Relaxed surfaces of SiO2 (I-42d)

Miller indices refer to the conventional cell with roughly a = 5.0 Å, c = 7.3 Å. A slab's termination, or an adsorbate's site, needn't be the most stable one. Unless it was free, the lattice is the bulk crystal's, which may come from another functional.

A (100) slab (40 O and 20 Si atoms), relaxed in r2SCAN with the first 20 atoms held:
60
Lattice="7.3143 0 0 0 9.8996 0 0 0 26.0945" pbc="T T F"
O 0.914 3.712 11.055
O 0.914 8.662 11.055
O 6.4 0.483 11.81
O 2.743 1.992 11.81
O 6.4 5.433 11.81
O 2.743 6.942 11.81
O 4.571 3.712 12.564
O 4.571 8.662 12.564
Si 5.486 0 13.047
Si 3.657 2.475 13.047
Si 5.486 4.95 13.047
Si 3.657 7.425 13.047
O 4.571 1.237 13.53
O 4.571 6.187 13.53
O 2.743 2.958 14.285
O 6.4 4.467 14.285
O 2.743 7.908 14.285
O 6.4 9.417 14.285
O 0.914 1.237 15.039
O 0.914 6.187 15.039
O 4.45 0.934 7.498
O 4.45 5.884 7.498
O 4.746 3.355 8.238
O 4.746 8.305 8.242
Si 3.964 2.028 8.662
Si 5.057 4.862 8.662
Si 3.963 6.978 8.663
Si 5.058 9.812 8.662
O 2.601 2.723 9.193
O 6.565 4.645 9.187
O 2.6 7.672 9.193
O 6.566 9.595 9.186
O 4.38 0.904 9.821
O 4.378 5.852 9.821
O 0.9 1.239 10.168
O 0.9 6.188 10.168
Si 0.007 0.007 10.578
Si 1.807 2.457 10.587
Si 0.006 4.957 10.578
Si 1.807 7.406 10.587
Si 1.807 2.493 15.508
Si 0.006 4.943 15.516
Si 1.807 7.443 15.508
Si 0.007 9.892 15.516
O 0.9 3.712 15.927
O 0.9 8.661 15.927
O 4.378 4.048 16.274
O 4.38 8.995 16.273
O 6.566 0.304 16.908
O 2.6 2.227 16.902
O 6.565 5.255 16.908
O 2.601 7.177 16.901
Si 5.058 0.088 17.432
Si 3.963 2.922 17.431
Si 5.057 5.038 17.433
Si 3.964 7.871 17.432
O 4.746 1.595 17.853
O 4.746 6.545 17.856
O 4.45 4.015 18.597
O 4.45 8.966 18.597
